Relaxed structures from a DFT study of these cases:
- tricarbonyl(trimethylenemethane)ruthenium adsorbed on a full inhibitor layer of butanethiol (bound by BuSH + OH* → C4H9S* + H2O; 3.1 per nm²) on amorphous Ta2O5 with 4.7 OH per nm²
- the reaction O-H* + Ru(tmm)(CO)3 → O-Ru(CO)3(tmm·H)* (Ru(tmm)(CO)3 = tricarbonyl(trimethylenemethane)ruthenium) at a full inhibitor layer of butanethiol (bound by BuSH + OH* → C4H9S* + H2O; 3.1 per nm²) on amorphous Ta2O5 with 4.7 OH per nm²
- the reaction Ru(tmm)(CO)3 → Ru(tmm)(CO)2* + CO (Ru(tmm)(CO)3 = tricarbonyl(trimethylenemethane)ruthenium) at a full inhibitor layer of butanethiol (bound by BuSH + OH* → C4H9S* + H2O; 3.1 per nm²) on amorphous Ta2O5 with 4.7 OH per nm²
- the reaction [C4H9S]* + Ru(tmm)(CO)3 → [C4H9S]Ru(tmm)(CO)2* + CO (Ru(tmm)(CO)3 = tricarbonyl(trimethylenemethane)ruthenium) at a full inhibitor layer of butanethiol (bound by BuSH + OH* → C4H9S* + H2O; 3.1 per nm²) on amorphous Ta2O5 with 4.7 OH per nm²
- tricarbonyl(trimethylenemethane)ruthenium adsorbed on a full inhibitor layer of butanethiol (bound by BuSH + OH* → C4H9S* + H2O; 3.1 per nm²), less one molecule per cell, on amorphous Ta2O5 with 4.7 OH per nm²
- the reaction O-H* + Ru(tmm)(CO)3 → O-Ru(CO)3(tmm·H)* (Ru(tmm)(CO)3 = tricarbonyl(trimethylenemethane)ruthenium) at a full inhibitor layer of butanethiol (bound by BuSH + OH* → C4H9S* + H2O; 3.1 per nm²), less one molecule per cell, on amorphous Ta2O5 with 4.7 OH per nm²
- the reaction [C4H9S]* + Ru(tmm)(CO)3 → [C4H9S]Ru(tmm)(CO)2* + CO (Ru(tmm)(CO)3 = tricarbonyl(trimethylenemethane)ruthenium) at a full inhibitor layer of butanethiol (bound by BuSH + OH* → C4H9S* + H2O; 3.1 per nm²), less one molecule per cell, on amorphous Ta2O5 with 4.7 OH per nm²
- the reaction Ru(tmm)(CO)3 → Ru(tmm)(CO)2* + CO (Ru(tmm)(CO)3 = tricarbonyl(trimethylenemethane)ruthenium) at a full inhibitor layer of butanethiol (bound by BuSH + OH* → C4H9S* + H2O; 3.1 per nm²), less one molecule per cell, on amorphous Ta2O5 with 4.7 OH per nm²

They can include metastable forms and reference structures, such as a clean host or a free molecule. Learned potentials proposed many of the starting structures, and made any amorphous part.

A slab (C12H36O63S3Ta24), relaxed in r2SCAN+rVV10 with the first 49 atoms held:
138
Lattice="11.1278 0 0 -0.443 11.4116 0 0 0 30" pbc="T T F"
H 3.724 9.519 6
H 2.882 7.387 6.176
O 2.842 9.295 6.318
O 2.924 6.495 6.567
H 0.595 9.244 6.573
H 1.854 0.684 7.546
O 0.745 9.534 7.479
H 6.773 5.905 7.679
O 9.882 7.999 7.74
O 7.698 6.181 7.752
O 4.599 10.291 7.785
O 2.536 0.328 8.125
O 4.84 5.154 8.054
Ta 2.679 9.712 8.248
Ta 3.183 6.081 8.387
O 7.596 0.341 8.471
O 9.711 10.951 8.577
H 5.228 4.593 8.747
O 1.61 5.16 8.701
O 10.525 2.332 8.774
O 10.202 5.142 8.752
Ta 9.133 6.652 8.841
O 3.209 7.957 8.753
Ta 5.841 0.005 9.033
O 1.934 2.64 8.963
Ta 10.502 9.309 9.037
O 4.866 1.625 9.154
Ta 9.224 1.087 9.33
Ta 0.371 3.85 9.551
O 7.918 2.576 9.663
O 1.227 9.525 9.707
Ta 3.028 1.444 9.814
O 8.508 8.423 9.819
O 3.427 10.754 9.916
O -0.254 7.551 10.129
O 3.652 5.793 10.381
O 8.093 5.995 10.474
O 5.946 4.169 10.618
O 5.814 10.594 10.649
Ta 7.89 4.029 10.814
O 9.86 3.814 10.904
O 9.649 0.663 11.041
O 5.704 8.032 10.97
O 10.435 9.963 11.014
O 1.763 1.004 11.234
O 3.557 2.826 11.165
O 1.224 3.877 11.188
Ta 7.494 7.897 11.373
O 2.809 8.551 11.393
Ta 4.316 4.61 11.556
Ta 0.804 8.421 11.565
Ta 4.366 9.513 11.564
Ta -0.219 11.395 12.232
O 1.307 6.813 12.508
O 7.652 9.399 12.494
O 3.789 11.162 12.537
O -0.033 2.023 12.581
O 7.999 3.519 12.589
Ta 1.958 2.718 12.707
O 10.215 8.065 12.71
O 1.008 9.98 12.718
O 2.911 4.614 12.943
O 5.374 5.511 12.879
Ta 10.022 3.59 12.979
O 9.94 5.419 13.03
O 7.698 6.822 13.015
O 4.819 8.92 13.291
O 3.595 2.284 13.653
O 9.699 11.013 13.663
O 1.655 0.869 13.785
O 0.782 3.941 13.819
Ta 3.512 0.391 14.093
Ta 1.709 5.802 14.109
Ta 9.623 7.048 14.113
O 7.36 0.258 14.178
Ta 8.118 10.2 14.188
Ta 6.501 5.888 14.32
O 2.995 7.144 14.608
O 9.397 3.122 14.758
O 0.117 6.63 14.94
O 8.688 8.525 14.995
O 3.034 10.069 15.048
Ta 4.143 8.543 15.074
O 6.329 4.227 15.247
O 8.338 5.681 15.19
O 5.636 7.134 15.289
O 4.927 0.823 15.391
O 6.048 9.684 15.449
H 1.069 2.966 15.78
Ta 8.072 3.779 15.9
Ta 6.648 0.428 16.004
S 2.481 4.877 16.239
H 6.371 9.167 16.2
O 8.197 10.969 16.152
O 7.387 2.109 16.495
H 1.287 0.669 16.585
C 1.5 3.4 16.682
H 3.261 2.183 16.854
H 8.484 10.418 16.886
H 0.666 3.744 17.301
H 4.768 6.216 17.291
C 2.333 2.361 17.411
S 3.989 8.485 17.531
C 1.571 1.049 17.576
O 5.795 11.143 17.715
H 2.886 11.227 17.822
H 5.289 10.331 17.931
S 8.87 4.509 17.992
H 0.625 1.242 18.096
H 9.485 2.158 18.139
C 4.764 6.923 18.117
C 2.378 0 18.326
H 2.641 2.741 18.393
H 5.798 7.135 18.399
H 1.41 10.457 18.388
H 4.565 4.332 18.779
C 9.184 2.91 18.869
H 2.94 6.218 18.971
H 2.606 0.331 19.342
H 8.238 2.593 19.309
C 3.984 6.333 19.278
H 0.077 3.367 19.432
C 4.546 4.97 19.671
C 10.266 3.086 19.921
H 10.588 0.958 20.044
H 5.587 5.077 19.997
H 3.997 7.014 20.136
H 2.681 4.192 20.444
H 10.006 3.911 20.591
C 10.469 1.806 20.728
C 3.721 4.303 20.762
H 4.103 3.31 21.008
H 1.469 2.025 21.06
H 9.567 1.602 21.314
C 0.555 1.891 21.643
H 3.72 4.898 21.678
H 0.67 0.985 22.24
H 0.475 2.738 22.328

A slab (C12H36O63S3Ta24), relaxed in r2SCAN+rVV10 with the first 49 atoms held:
138
Lattice="11.1278 0 0 -0.443 11.4116 0 0 0 30" pbc="T T F"
H 3.724 9.519 6
H 2.882 7.387 6.176
O 2.842 9.295 6.318
O 2.924 6.495 6.567
H 0.595 9.244 6.573
H 1.854 0.684 7.546
O 0.745 9.534 7.479
H 6.773 5.905 7.679
O 9.882 7.999 7.74
O 7.698 6.181 7.752
O 4.599 10.291 7.785
O 2.536 0.328 8.125
O 4.84 5.154 8.054
Ta 2.679 9.712 8.248
Ta 3.183 6.081 8.387
O 7.596 0.341 8.471
O 9.711 10.951 8.577
H 5.228 4.593 8.747
O 1.61 5.16 8.701
O 10.525 2.332 8.774
O 10.202 5.142 8.752
Ta 9.133 6.652 8.841
O 3.209 7.957 8.753
Ta 5.841 0.005 9.033
O 1.934 2.64 8.963
Ta 10.502 9.309 9.037
O 4.866 1.625 9.154
Ta 9.224 1.087 9.33
Ta 0.371 3.85 9.551
O 7.918 2.576 9.663
O 1.227 9.525 9.707
Ta 3.028 1.444 9.814
O 8.508 8.423 9.819
O 3.427 10.754 9.916
O -0.254 7.551 10.129
O 3.652 5.793 10.381
O 8.093 5.995 10.474
O 5.946 4.169 10.618
O 5.814 10.594 10.649
Ta 7.89 4.029 10.814
O 9.86 3.814 10.904
O 9.649 0.663 11.041
O 5.704 8.032 10.97
O 10.435 9.963 11.014
O 1.763 1.004 11.234
O 3.557 2.826 11.165
O 1.224 3.877 11.188
Ta 7.494 7.897 11.373
O 2.809 8.551 11.393
Ta 4.316 4.608 11.555
Ta 0.804 8.426 11.56
Ta 4.366 9.514 11.563
Ta -0.222 11.395 12.236
O 1.307 6.814 12.501
O 7.648 9.398 12.497
O 3.792 11.16 12.542
O -0.04 2.026 12.58
O 8.003 3.518 12.59
Ta 1.952 2.714 12.71
O 10.204 8.065 12.692
O 1.003 9.976 12.721
O 2.909 4.615 12.945
O 5.375 5.493 12.888
Ta 10.021 3.593 12.984
O 9.957 5.421 13.013
O 7.692 6.816 13.012
O 4.824 8.915 13.287
O 3.585 2.282 13.655
O 9.689 11.011 13.66
O 1.646 0.862 13.77
O 0.789 3.93 13.839
Ta 3.505 0.382 14.098
Ta 1.708 5.8 14.091
Ta 9.615 7.049 14.095
O 7.346 0.255 14.18
Ta 8.107 10.201 14.193
Ta 6.499 5.877 14.33
O 2.983 7.149 14.6
O 9.404 3.15 14.773
O 0.115 6.642 14.919
O 8.688 8.521 14.994
O 3.031 10.055 15.026
Ta 4.146 8.536 15.066
O 8.346 5.669 15.171
O 6.327 4.234 15.28
O 5.635 7.128 15.297
O 4.917 0.826 15.388
O 6.045 9.68 15.45
H 2.061 2.599 15.843
Ta 8.077 3.778 15.929
Ta 6.637 0.433 16.01
O 8.186 10.976 16.149
H 6.371 9.171 16.204
H 1.45 0.463 16.341
S 2.466 4.92 16.265
H 0.593 3.385 16.407
O 7.374 2.114 16.508
C 1.67 3.303 16.578
H 8.507 10.471 16.901
H 10.684 5.616 17.057
H 4.783 6.262 17.346
H 9.269 6.652 17.311
C 1.805 0.334 17.368
H 2.899 0.296 17.363
S 3.942 8.518 17.522
H 1.011 10.765 17.698
O 5.762 11.141 17.706
C 9.901 5.887 17.765
H 5.231 10.342 17.912
C 1.95 2.811 17.988
H 3.034 2.739 18.136
S 8.834 4.407 18.068
C 4.781 7.001 18.144
H 1.006 7.413 18.069
H 0.214 1.548 18.18
C 1.302 1.454 18.274
H 10.703 8.398 18.296
H 5.816 7.258 18.384
H 1.583 3.553 18.704
C 0.212 7.649 18.785
H 4.748 4.438 18.984
H 3.023 6.234 19.082
C 10.514 6.393 19.056
H 1.501 1.192 19.318
C 4.064 6.435 19.356
H 0.025 5.619 19.495
C 4.723 5.142 19.824
H 9.727 6.607 19.788
H 1.428 9.108 19.834
H 5.768 5.335 20.092
C 0.811 8.236 20.055
H 4.049 7.17 20.168
H 1.445 7.503 20.559
H 2.957 4.281 20.736
H 0.03 8.537 20.757
C 3.991 4.515 21.002
H 4.47 3.59 21.326
H 3.966 5.196 21.856

A slab (C19H42O66RuS3Ta24), relaxed in r2SCAN+rVV10 with the first 49 atoms held:
155
Lattice="11.1278 0 0 -0.443 11.4116 0 0 0 30" pbc="T T F"
H 3.724 9.519 6
H 2.882 7.387 6.176
O 2.842 9.295 6.318
O 2.924 6.495 6.567
H 0.595 9.244 6.573
H 1.854 0.684 7.546
O 0.745 9.534 7.479
H 6.773 5.905 7.679
O 9.882 7.999 7.74
O 7.698 6.181 7.752
O 4.599 10.291 7.785
O 2.536 0.328 8.125
O 4.84 5.154 8.054
Ta 2.679 9.712 8.248
Ta 3.183 6.081 8.387
O 7.596 0.341 8.471
O 9.711 10.951 8.577
H 5.228 4.593 8.747
O 1.61 5.16 8.701
O 10.525 2.332 8.774
O 10.202 5.142 8.752
Ta 9.133 6.652 8.841
O 3.209 7.957 8.753
Ta 5.841 0.005 9.033
O 1.934 2.64 8.963
Ta 10.502 9.309 9.037
O 4.866 1.625 9.154
Ta 9.224 1.087 9.33
Ta 0.371 3.85 9.551
O 7.918 2.576 9.663
O 1.227 9.525 9.707
Ta 3.028 1.444 9.814
O 8.508 8.423 9.819
O 3.427 10.754 9.916
O -0.254 7.551 10.129
O 3.652 5.793 10.381
O 8.093 5.995 10.474
O 5.946 4.169 10.618
O 5.814 10.594 10.649
Ta 7.89 4.029 10.814
O 9.86 3.814 10.904
O 9.649 0.663 11.041
O 5.704 8.032 10.97
O 10.435 9.963 11.014
O 1.763 1.004 11.234
O 3.557 2.826 11.165
O 1.224 3.877 11.188
Ta 7.494 7.897 11.373
O 2.809 8.551 11.393
Ta 4.314 4.605 11.552
Ta 0.803 8.42 11.561
Ta 4.365 9.517 11.558
Ta -0.213 11.392 12.23
O 1.302 6.811 12.501
O 7.651 9.399 12.504
O 3.79 11.173 12.531
O -0.033 2.023 12.591
O 8.003 3.511 12.589
Ta 1.958 2.724 12.719
O 10.202 8.054 12.692
O 1.003 9.974 12.72
O 2.903 4.615 12.938
O 5.37 5.487 12.884
Ta 10.014 3.579 12.992
O 9.964 5.408 13.009
O 7.684 6.814 13
O 4.837 8.941 13.281
O 3.612 2.295 13.649
O 9.709 11.003 13.667
O 1.672 0.868 13.781
O 0.791 3.925 13.854
Ta 3.531 0.407 14.093
Ta 1.705 5.804 14.099
Ta 9.62 7.028 14.095
O 7.392 0.286 14.196
Ta 8.134 10.189 14.2
Ta 6.496 5.878 14.321
O 3.001 7.166 14.545
O 9.389 3.137 14.781
O 0.112 6.621 14.932
O 8.697 8.509 14.983
O 3.045 10.08 15.027
O 8.328 5.671 15.125
Ta 4.149 8.546 15.053
O 6.336 4.217 15.27
O 5.638 7.14 15.28
O 4.971 0.821 15.396
O 6.058 9.687 15.439
Ta 8.069 3.785 15.94
Ta 6.69 0.435 15.996
H 2.684 1.994 16.239
H 0.672 3.442 16.216
S 2.551 4.982 16.238
H 6.402 9.179 16.188
O 8.196 10.944 16.158
O 7.431 2.102 16.577
C 1.496 3.645 16.903
H 8.563 10.46 16.914
C 2.291 2.382 17.188
H 0.595 1.055 17.284
H 4.917 6.348 17.302
H 2.162 10.978 17.286
S 3.913 8.521 17.503
C 10.374 9.033 17.527
O -0.064 8.162 17.703
H 5.103 10.301 17.718
O 5.758 11.05 17.711
H 3.173 2.629 17.789
H 1.071 4.036 17.833
S 8.821 4.932 17.843
C 1.467 1.315 17.898
C 4.782 7.027 18.141
C 2.285 0.067 18.203
H 8.945 1.156 18.401
H 5.764 7.334 18.502
H 4.761 4.425 18.58
H 10.16 3.121 18.732
H 3.184 0.316 18.773
H 1.074 1.736 18.831
H 1.275 10.75 18.787
H 2.969 6.159 18.87
C 9.526 3.889 19.175
C 3.992 6.317 19.227
C 9.052 0.506 19.262
H 9.555 11.396 19.349
H 6.85 2.057 19.449
C 7.583 8.988 19.449
C 4.636 4.964 19.527
H -0.028 5.314 19.541
O 8.159 7.985 19.483
H 8.707 3.402 19.702
Ru 6.788 10.667 19.667
H 5.645 5.116 19.93
H 2.805 3.954 20.086
C 10.319 4.791 20.106
H 3.933 6.931 20.131
C 7.043 1.412 20.3
C 8.327 0.814 20.455
C 3.811 4.117 20.486
H 9.66 5.568 20.506
C 5.256 9.995 20.541
H 4.265 3.138 20.649
H 0.511 3.255 20.839
H 6.431 1.571 21.179
C 10.948 4 21.249
O 4.382 9.599 21.177
C 7.917 11.168 21.437
H 3.703 4.604 21.457
H 8.837 10.607 21.56
H 1.314 5.501 21.708
H 10.17 3.436 21.775
C 0.553 4.911 22.224
H 7.318 11.277 22.333
H -0.14 5.609 22.699
H 1.048 4.341 23.012

A slab (C18H42O65RuS3Ta24), relaxed in r2SCAN+rVV10 with the first 49 atoms held:
153
Lattice="11.1278 0 0 -0.443 11.4116 0 0 0 30" pbc="T T F"
H 3.724 9.519 6
H 2.882 7.387 6.176
O 2.842 9.295 6.318
O 2.924 6.495 6.567
H 0.595 9.244 6.573
H 1.854 0.684 7.546
O 0.745 9.534 7.479
H 6.773 5.905 7.679
O 9.882 7.999 7.74
O 7.698 6.181 7.752
O 4.599 10.291 7.785
O 2.536 0.328 8.125
O 4.84 5.154 8.054
Ta 2.679 9.712 8.248
Ta 3.183 6.081 8.387
O 7.596 0.341 8.471
O 9.711 10.951 8.577
H 5.228 4.593 8.747
O 1.61 5.16 8.701
O 10.525 2.332 8.774
O 10.202 5.142 8.752
Ta 9.133 6.652 8.841
O 3.209 7.957 8.753
Ta 5.841 0.005 9.033
O 1.934 2.64 8.963
Ta 10.502 9.309 9.037
O 4.866 1.625 9.154
Ta 9.224 1.087 9.33
Ta 0.371 3.85 9.551
O 7.918 2.576 9.663
O 1.227 9.525 9.707
Ta 3.028 1.444 9.814
O 8.508 8.423 9.819
O 3.427 10.754 9.916
O -0.254 7.551 10.129
O 3.652 5.793 10.381
O 8.093 5.995 10.474
O 5.946 4.169 10.618
O 5.814 10.594 10.649
Ta 7.89 4.029 10.814
O 9.86 3.814 10.904
O 9.649 0.663 11.041
O 5.704 8.032 10.97
O 10.435 9.963 11.014
O 1.763 1.004 11.234
O 3.557 2.826 11.165
O 1.224 3.877 11.188
Ta 7.494 7.897 11.373
O 2.809 8.551 11.393
Ta 4.315 4.607 11.553
Ta 0.804 8.42 11.563
Ta 4.365 9.518 11.559
Ta -0.215 11.394 12.23
O 1.304 6.807 12.496
O 7.654 9.4 12.501
O 3.789 11.171 12.529
O -0.035 2.024 12.586
O 8.002 3.512 12.589
Ta 1.956 2.724 12.715
O 10.215 8.056 12.708
O 1.006 9.978 12.717
O 2.904 4.613 12.936
O 5.37 5.496 12.884
Ta 10.016 3.583 12.99
O 9.957 5.412 13.017
O 7.688 6.82 13.007
O 4.842 8.941 13.281
O 3.608 2.289 13.645
O 9.704 11.005 13.666
O 1.662 0.866 13.779
O 0.788 3.925 13.85
Ta 3.518 0.401 14.088
Ta 1.709 5.804 14.094
Ta 9.624 7.032 14.11
O 7.378 0.284 14.181
Ta 8.131 10.188 14.198
Ta 6.495 5.885 14.323
O 3.006 7.166 14.538
O 9.39 3.132 14.776
O 0.119 6.609 14.938
O 8.693 8.517 14.984
O 3.043 10.073 15.016
O 8.329 5.675 15.139
Ta 4.151 8.543 15.053
O 6.334 4.22 15.258
O 5.632 7.135 15.297
O 4.948 0.819 15.403
O 6.056 9.689 15.443
Ta 8.068 3.784 15.93
Ta 6.675 0.443 15.976
H 2.476 1.968 16.098
O 8.188 10.963 16.148
H 0.596 3.558 16.234
S 2.58 4.953 16.211
H 6.392 9.192 16.204
O 7.417 2.105 16.561
C 1.465 3.673 16.885
H 8.44 10.494 16.957
C 2.166 2.34 17.083
H 1.86 10.933 17.073
H 0.381 1.146 17.166
H 4.933 6.388 17.368
S 3.889 8.553 17.503
H 3.092 2.485 17.651
H 5.101 10.349 17.736
O 5.787 11.067 17.717
C 1.282 1.31 17.772
H 1.111 4.06 17.846
S 8.834 4.867 17.863
C 1.556 11.401 18.012
C 4.695 7.05 18.198
H 8.952 1.183 18.364
H 0.927 10.681 18.539
H 2.903 0.137 18.61
H 4.566 4.418 18.579
O 8.607 8.008 18.558
H 0.94 1.722 18.73
H 10.172 3.051 18.729
H 2.812 6.185 18.723
H 5.629 7.362 18.671
C 7.926 8.9 18.832
H 9.718 11.368 19.003
C 9.186 0.421 19.095
C 9.465 3.753 19.172
C 3.795 6.323 19.183
C 4.386 4.955 19.519
Ru 7.045 10.426 19.467
H 8.631 3.191 19.587
H 6.943 1.765 19.757
H -0.194 5.2 19.793
H 2.488 4.008 19.961
H 5.366 5.081 19.995
H 3.658 6.92 20.089
C 10.138 4.596 20.242
C 8.589 0.49 20.393
C 3.478 4.123 20.414
C 5.678 9.515 20.399
C 7.268 1.016 20.472
H 3.885 3.122 20.578
H 9.412 5.304 20.656
H 0.339 3.051 20.935
O 4.94 8.962 21.088
H 9.299 10.197 21.104
C 8.343 10.702 21.172
H 6.748 0.996 21.421
C 10.711 3.724 21.355
H 3.341 4.593 21.391
H 9.921 3.082 21.759
H 0.983 5.211 22.078
H 7.843 10.621 22.13
C 0.198 4.56 22.469
H 10.573 5.196 22.94
H 0.639 3.932 23.244

A slab (C12H36O63S3Ta24), relaxed in r2SCAN+rVV10 with the first 49 atoms held:
138
Lattice="11.1278 0 0 -0.443 11.4116 0 0 0 30" pbc="T T F"
H 3.724 9.519 6
H 2.882 7.387 6.176
O 2.842 9.295 6.318
O 2.924 6.495 6.567
H 0.595 9.244 6.573
H 1.854 0.684 7.546
O 0.745 9.534 7.479
H 6.773 5.905 7.679
O 9.882 7.999 7.74
O 7.698 6.181 7.752
O 4.599 10.291 7.785
O 2.536 0.328 8.125
O 4.84 5.154 8.054
Ta 2.679 9.712 8.248
Ta 3.183 6.081 8.387
O 7.596 0.341 8.471
O 9.711 10.951 8.577
H 5.228 4.593 8.747
O 1.61 5.16 8.701
O 10.525 2.332 8.774
O 10.202 5.142 8.752
Ta 9.133 6.652 8.841
O 3.209 7.957 8.753
Ta 5.841 0.005 9.033
O 1.934 2.64 8.963
Ta 10.502 9.309 9.037
O 4.866 1.625 9.154
Ta 9.224 1.087 9.33
Ta 0.371 3.85 9.551
O 7.918 2.576 9.663
O 1.227 9.525 9.707
Ta 3.028 1.444 9.814
O 8.508 8.423 9.819
O 3.427 10.754 9.916
O -0.254 7.551 10.129
O 3.652 5.793 10.381
O 8.093 5.995 10.474
O 5.946 4.169 10.618
O 5.814 10.594 10.649
Ta 7.89 4.029 10.814
O 9.86 3.814 10.904
O 9.649 0.663 11.041
O 5.704 8.032 10.97
O 10.435 9.963 11.014
O 1.763 1.004 11.234
O 3.557 2.826 11.165
O 1.224 3.877 11.188
Ta 7.494 7.897 11.373
O 2.809 8.551 11.393
Ta 4.316 4.611 11.556
Ta 0.806 8.422 11.564
Ta 4.366 9.516 11.56
Ta -0.219 11.396 12.232
O 1.308 6.808 12.5
O 7.657 9.397 12.493
O 3.788 11.166 12.527
O -0.036 2.027 12.579
O 8.003 3.509 12.587
Ta 1.954 2.721 12.706
O 10.219 8.062 12.716
O 1.008 9.979 12.716
O 2.904 4.616 12.934
O 5.365 5.525 12.878
Ta 10.019 3.588 12.988
O 9.943 5.417 13.028
O 7.691 6.822 13.021
O 4.826 8.93 13.288
O 3.595 2.289 13.643
O 9.699 11.011 13.662
O 1.652 0.868 13.775
O 0.791 3.93 13.85
Ta 3.508 0.394 14.083
Ta 1.704 5.799 14.099
Ta 9.62 7.044 14.114
O 7.36 0.258 14.164
Ta 8.119 10.2 14.189
Ta 6.481 5.899 14.329
O 2.946 7.202 14.586
O 9.394 3.13 14.764
O 0.112 6.609 14.944
O 8.689 8.523 14.996
O 3.022 10.082 15.035
Ta 4.131 8.554 15.061
O 6.313 4.224 15.222
O 8.325 5.684 15.194
O 5.598 7.13 15.307
O 4.925 0.833 15.379
O 6.055 9.686 15.44
H 2.075 2.67 15.678
Ta 8.052 3.785 15.892
Ta 6.642 0.431 15.987
O 8.195 10.979 16.148
S 2.647 4.953 16.197
H 6.374 9.179 16.199
O 7.371 2.116 16.484
C 2.003 3.287 16.574
H 0.942 3.369 16.825
H 8.481 10.443 16.893
H 2.693 0.599 17.004
H 3.857 2.701 17.49
S 3.96 8.576 17.52
H 4.644 6.275 17.644
C 2.784 2.636 17.704
O 5.793 11.15 17.702
H 9.703 1.721 17.788
H 1.295 1.095 17.931
C 2.387 1.174 17.888
H 6.011 7.355 17.943
H 5.223 10.367 17.885
S 8.756 4.511 18.023
C 4.957 7.177 18.171
H 10.114 10.784 18.403
H 2.614 3.189 18.635
C 9.64 1.955 18.857
H 7.58 2.614 18.935
C 3.007 0.546 19.128
H 4.096 0.627 19.1
C 8.58 3.018 19.093
H 10.622 2.34 19.152
H 2.314 10.898 19.209
H 8.338 0.305 19.28
C 9.929 11.009 19.459
C 9.31 0.676 19.624
H 5.213 4.928 19.741
C 4.756 7.027 19.668
H 6.608 5.964 19.941
H 3.692 6.884 19.878
H -0.243 11.325 19.881
H 2.658 1.05 20.033
H 9.638 10.082 19.956
H 8.634 3.406 20.112
C 5.556 5.851 20.221
H 5.052 7.95 20.177
H 9.189 0.907 20.688
C 5.432 5.732 21.733
H 4.388 5.621 22.034
H 5.982 4.87 22.115
H 5.827 6.624 22.226

A slab (C19H42O66RuS3Ta24), relaxed in r2SCAN+rVV10 with the first 49 atoms held:
155
Lattice="11.1278 0 0 -0.443 11.4116 0 0 0 30" pbc="T T F"
H 3.724 9.519 6
H 2.882 7.387 6.176
O 2.842 9.295 6.318
O 2.924 6.495 6.567
H 0.595 9.244 6.573
H 1.854 0.684 7.546
O 0.745 9.534 7.479
H 6.773 5.905 7.679
O 9.882 7.999 7.74
O 7.698 6.181 7.752
O 4.599 10.291 7.785
O 2.536 0.328 8.125
O 4.84 5.154 8.054
Ta 2.679 9.712 8.248
Ta 3.183 6.081 8.387
O 7.596 0.341 8.471
O 9.711 10.951 8.577
H 5.228 4.593 8.747
O 1.61 5.16 8.701
O 10.525 2.332 8.774
O 10.202 5.142 8.752
Ta 9.133 6.652 8.841
O 3.209 7.957 8.753
Ta 5.841 0.005 9.033
O 1.934 2.64 8.963
Ta 10.502 9.309 9.037
O 4.866 1.625 9.154
Ta 9.224 1.087 9.33
Ta 0.371 3.85 9.551
O 7.918 2.576 9.663
O 1.227 9.525 9.707
Ta 3.028 1.444 9.814
O 8.508 8.423 9.819
O 3.427 10.754 9.916
O -0.254 7.551 10.129
O 3.652 5.793 10.381
O 8.093 5.995 10.474
O 5.946 4.169 10.618
O 5.814 10.594 10.649
Ta 7.89 4.029 10.814
O 9.86 3.814 10.904
O 9.649 0.663 11.041
O 5.704 8.032 10.97
O 10.435 9.963 11.014
O 1.763 1.004 11.234
O 3.557 2.826 11.165
O 1.224 3.877 11.188
Ta 7.494 7.897 11.373
O 2.809 8.551 11.393
Ta 4.37 9.516 11.545
Ta 4.327 4.605 11.55
Ta 0.805 8.445 11.558
Ta 0.221 0.004 12.227
O 1.315 6.789 12.518
O 7.687 9.394 12.479
O 3.781 11.15 12.507
O -0.049 2.033 12.587
O 7.959 3.505 12.566
Ta 1.929 2.733 12.722
O 10.261 8.049 12.737
O 1.023 9.995 12.697
O 5.375 5.542 12.858
Ta 9.96 3.554 13.048
O 2.936 4.613 13.011
O 7.71 6.831 13.028
O 9.908 5.394 13.081
O 4.852 8.934 13.273
O 3.597 2.259 13.596
O 9.73 11.001 13.664
O 1.638 0.877 13.78
O 0.796 3.932 13.88
O 7.391 0.25 14.101
Ta 3.494 0.373 14.06
Ta 1.723 5.829 14.079
Ta 9.635 7.033 14.13
Ta 8.142 10.194 14.181
Ta 6.501 5.897 14.314
O 2.958 7.211 14.587
O 9.242 3.087 14.707
O 0.141 6.6 14.952
O 8.713 8.52 15.001
Ta 4.173 8.564 15.038
O 3.012 10.057 15.007
O 6.359 4.19 15.138
O 4.933 0.818 15.318
O 8.312 5.731 15.267
O 5.59 7.098 15.307
O 6.101 9.675 15.388
H 3.214 3 15.618
Ta 6.669 0.459 15.918
Ta 8.016 3.86 16.026
O 8.212 10.997 16.116
H 6.427 9.204 16.167
O 7.39 2.113 16.433
H 1.693 2.851 16.522
C 2.704 3.268 16.542
S 2.571 5.095 16.527
O 10.067 4.005 16.836
H 8.487 10.491 16.886
H 3.286 0.624 17.343
H 1.277 8.17 17.386
H 4.562 2.766 17.51
C 10.842 4.648 17.454
S 4.073 8.73 17.486
H 10.601 7.831 17.578
H 6.352 7.895 17.609
O 5.842 11.2 17.645
C 3.49 2.742 17.74
H 5.167 10.487 17.781
C 0.484 7.687 17.943
C 3.058 1.335 18.148
H 9.202 2.035 18.242
H 1.967 1.324 18.267
S 7.488 4.544 18.276
H 5.201 6.752 18.275
C 5.467 7.81 18.251
Ru 0.942 5.536 18.429
H 3.352 3.413 18.59
H 6.782 2.334 18.893
H 9.952 11.371 18.917
C 8.91 2.278 19.268
C 7.568 2.991 19.269
C 0.672 7.399 19.329
H 2.834 7.543 19.259
C 3.711 0.871 19.443
H 4.8 0.908 19.37
H 9.762 6.65 19.542
H 7.901 8.176 19.45
C 1.319 4.112 19.608
C 5.771 8.359 19.638
H 5.779 9.454 19.614
H 8.027 0.366 19.689
H 9.687 2.938 19.669
C 1.995 7.07 19.747
H 2.986 11.254 19.681
C 10.783 6.556 19.893
C 10.164 0.197 19.961
C 8.857 0.976 20.065
H 7.136 6.778 20.173
C 7.119 7.872 20.159
H 3.406 1.508 20.276
H 7.301 3.298 20.282
H 4.973 8.067 20.327
H 11.003 0.778 20.35
O 1.404 3.317 20.438
C 4.766 5.104 20.478
H 9.677 10.669 20.514
H 2.14 6.736 20.768
O 4.741 4.076 20.94
H -0.224 6.207 20.912
H 8.635 1.192 21.115
C 7.441 8.425 21.54
H 7.436 9.518 21.534
H 8.424 8.096 21.881
H 6.703 8.097 22.275
